Relaxed surfaces of AgAu2AsS4 (I-42m)

Miller indices refer to the conventional cell with roughly a = 5.7 Å, c = 11.1 Å. A slab's termination, or an adsorbate's site, needn't be the most stable one. Unless it was free, the lattice is the bulk crystal's, which may come from another functional.

A (103) slab (8 Ag, 8 As, 16 Au and 32 S atoms), relaxed in r2SCAN with the first 22 atoms held:
64
Lattice="5.7323 0 0 0 20.3484 0 0 0 26.6573" pbc="T T F"
S 4.156 5.173 11.432
S 1.29 15.348 11.432
Au 2.866 7.268 11.796
Au 0 17.443 11.796
S 4.442 9.122 12.314
S 1.576 19.296 12.314
Ag 0 0.97 12.563
Ag 2.866 11.144 12.563
S 1.576 2.992 12.812
S 4.442 13.167 12.812
Au 0 4.846 13.329
Au 2.866 15.02 13.329
S 1.29 6.941 13.693
S 4.156 17.116 13.693
As 0 8.722 14.095
As 2.866 18.896 14.095
S 4.156 0.329 14.496
S 1.29 10.503 14.496
Au 2.866 2.424 14.861
Au 0 12.598 14.861
S 4.442 4.278 15.378
S 1.576 14.452 15.378
S 3.877 6.873 7.219
S 1.286 16.289 7.472
As 5.576 17.831 7.677
As 2.357 8.477 7.767
Au 2.682 5.159 8.141
S 1.005 19.847 8.111
S 3.724 10.191 8.317
S 4.684 13.846 9.137
S 1.443 3.641 9.302
Ag 5.251 6.191 9.313
Ag 2.811 15.619 9.321
Au 2.809 19.077 9.319
Au 5.266 0.655 9.433
Au 5.396 9.237 9.561
Au 2.942 12.4 9.623
S 4.464 17.537 9.745
S 1.486 7.805 9.822
S 1.067 11.591 10.705
S 3.758 1.39 10.968
As 2.811 3.395 11.001
As 0.031 13.532 11.054
Ag 2.868 6.302 15.764
Ag 0.025 16.574 15.751
S 4.61 8.214 15.941
S 1.569 18.626 15.869
S 3.901 12.024 16.54
S 1.3 2.184 16.755
Au 3.158 9.719 17.051
As 2.951 14.107 17.118
As 5.645 3.96 17.287
S 3.855 16.396 17.56
Au 3.18 18.841 17.601
S 1.513 5.459 17.787
Ag 0.2 11.613 17.812
Au 0.234 0.462 17.878
Au 1.326 7.747 17.925
Ag 3.192 1.314 18.285
Au 5.694 15.263 18.364
S 1.593 9.886 18.768
S 1.575 13.676 18.815
S 4.411 3.558 18.935
S 4.523 19.686 19.245

A (103) slab (4 Ag, 4 As, 8 Au and 16 S atoms), relaxed in r2SCAN with the first 12 atoms held:
32
Lattice="5.7323 0 0 -2.8662 10.1742 0 0 0 26.1402" pbc="T T F"
S 4.442 2.507 10.762
Au 2.866 4.361 11.279
S -1.576 6.456 11.644
As 2.866 8.237 12.046
S -1.576 10.018 12.447
Au 0 1.939 12.812
S 1.576 3.793 13.329
Ag 0 5.815 13.578
S 1.576 7.837 13.827
Au 0 9.691 14.344
S 4.156 1.612 14.708
As 2.866 3.393 15.11
S 4.348 3.261 7.241
S -1.76 7.758 7.699
Ag 3.197 5.397 7.96
S 1.256 1.181 8.45
Au -0.156 6.566 8.805
As -0.103 2.909 8.877
Au 2.788 9.522 9.054
S 1.211 4.721 9.393
Ag 3.038 0.378 10.285
S 1.309 8.233 10.306
S 3.829 5.38 15.288
Au 2.905 8.246 15.739
S -1.087 9.538 16.544
Au -0.122 5.904 16.605
Ag -0.159 1.123 16.924
S 1.54 3.207 16.9
S 1.465 7.2 17.649
Au 2.963 1.883 18.117
As 0.001 8.702 18.438
S 4.279 0.222 18.988

A (211) slab (5 Ag, 5 As, 10 Au and 20 S atoms), relaxed in r2SCAN with the first 15 atoms held:
40
Lattice="6.7831 0 0 -0.4834 10.5592 0 0 0 26.3933" pbc="T T F"
Au 5.33 5.224 10.943
S 6.728 0.508 11.177
Ag 4.361 1.445 11.567
S 5.264 7.59 11.708
Au 2.908 8.225 12.19
S 4.065 3.808 12.549
As 1.939 4.446 12.814
S 2.842 10.436 13.328
Au 0.969 0.667 13.438
S 1.884 6.51 13.672
Ag 6.3 7.447 14.062
S 0.903 3.033 14.203
Au 5.33 3.668 14.686
S 6.003 9.81 15.044
As 3.877 10.448 15.309
S 5.937 2.847 7.106
As 3.855 3.259 7.549
S 5.515 9.111 8.239
Au 4.657 7.005 8.313
Au 0.814 2.21 8.527
Au 3.779 10.534 8.684
S 3.724 5.064 9.006
S 3.029 1.831 9.214
Ag 1.44 6.101 9.86
S 1.659 8.513 9.996
As 6.356 9.046 10.392
S 0.718 4.042 10.962
S 5.168 5.921 15.774
S 4.315 1.918 16.125
Ag 1.822 2.282 16.544
Au 2.299 7.036 16.565
S 2.534 9.327 16.712
S 1.559 5.021 17.44
As 6.248 5.611 17.681
Ag 4.299 8.461 18.086
Au 6.614 2.418 18.635
Au 0.223 9.424 18.581
S 1.569 0.984 18.71
S 5.069 4.106 18.735
S 6.125 7.347 19.14

A (101) slab (6 Ag, 6 As, 12 Au and 24 S atoms), relaxed in r2SCAN with the first 22 atoms held:
48
Lattice="6.7831 0 0 -1.9387 10.3909 0 0 0 29.6137" pbc="T T F"
S 1.036 4.103 11.479
S 3.458 9.299 11.479
Ag 4.361 1.129 12.271
Ag 0 6.325 12.271
S 1.994 0.494 13.063
S 4.416 5.69 13.063
Au 0.969 2.71 13.539
Au 3.392 7.906 13.539
S 5.396 2.385 14.268
S 1.036 7.581 14.268
As 4.361 4.292 14.807
As 0 9.487 14.807
S 2.235 3.859 15.346
S 4.657 9.055 15.346
Au 5.33 0.677 16.075
Au 0.969 5.873 16.075
S 2.974 0.037 16.55
S 5.396 5.232 16.55
Ag 1.939 2.258 17.342
Ag 4.361 7.454 17.342
S 6.355 1.623 18.135
S 1.994 6.819 18.135
Ag 6.423 0.155 7.946
S 2.209 9.62 7.854
S -0.003 4.785 8.059
Au 4.049 1.234 9.042
S 1.275 1.626 9.04
S 3.354 6.49 8.986
Au -1.078 6.682 9.256
As -0.03 3.392 9.657
As 2.352 8.339 9.714
S 4.645 3.006 10.385
S 0.262 8.209 10.443
Au 0.457 0.086 10.648
Au 3.132 5.284 11.059
Au 1.643 8.967 18.99
S -1.092 8.879 19.063
S 3.278 3.743 19.193
Au -0.536 3.613 19.302
As 6.472 0.219 19.913
As 2.107 5.475 19.955
Au 2.208 2.19 20.503
Au 4.952 7.223 20.488
S 4.302 0.195 20.552
S 0.069 5.273 20.764
Ag 2.567 8.428 21.639
S 0.756 0.877 21.688
S 3.298 6.13 21.756

A (114) slab (5 Ag, 5 As, 10 Au and 20 S atoms), relaxed in r2SCAN with the first 12 atoms held:
40
Lattice="8.1067 0 0 4.0534 9.7622 0 0 0 25.6913" pbc="T T F"
S 5.878 6.78 11.66
S 10.335 6.78 11.66
Au 6.08 9.258 11.717
Au 10.133 9.258 11.717
S 8.107 0.459 12.79
Ag 4.053 2.694 12.846
As 8.107 2.694 12.846
S 4.053 0.124 13.015
S 1.825 3.414 13.918
S 6.282 3.414 13.918
Au 6.08 5.892 13.975
Au 10.133 5.892 13.975
S 8.518 7.54 7.935
As 4.426 0.046 7.982
Au 6.279 7.051 8.109
S 4.029 6.703 8.427
Ag 4.352 9.206 8.949
S 2.632 0.344 9.398
S 6.172 0.493 9.379
Au 1.442 2.236 9.88
Au 5.649 2.703 10.141
Ag 8.118 6.733 10.362
S 3.701 3.859 10.499
As 4.039 6.05 10.57
S 7.936 3.614 10.784
S 8.127 6.932 14.984
As 8.246 9.22 15.147
S 4.043 6.576 15.162
Ag 3.953 9.125 15.229
S 2.252 0.301 16.132
Au 6.957 3.121 16.138
S 5.854 0.23 16.22
S 4.055 3.411 16.834
Ag 8.135 5.515 17.14
Au 1.875 2.475 17.234
As 3.851 5.567 17.212
Au 5.935 8.223 17.432
S 8.043 3.21 18.147
S 10.263 6.291 18.258
S 5.649 6.172 18.388
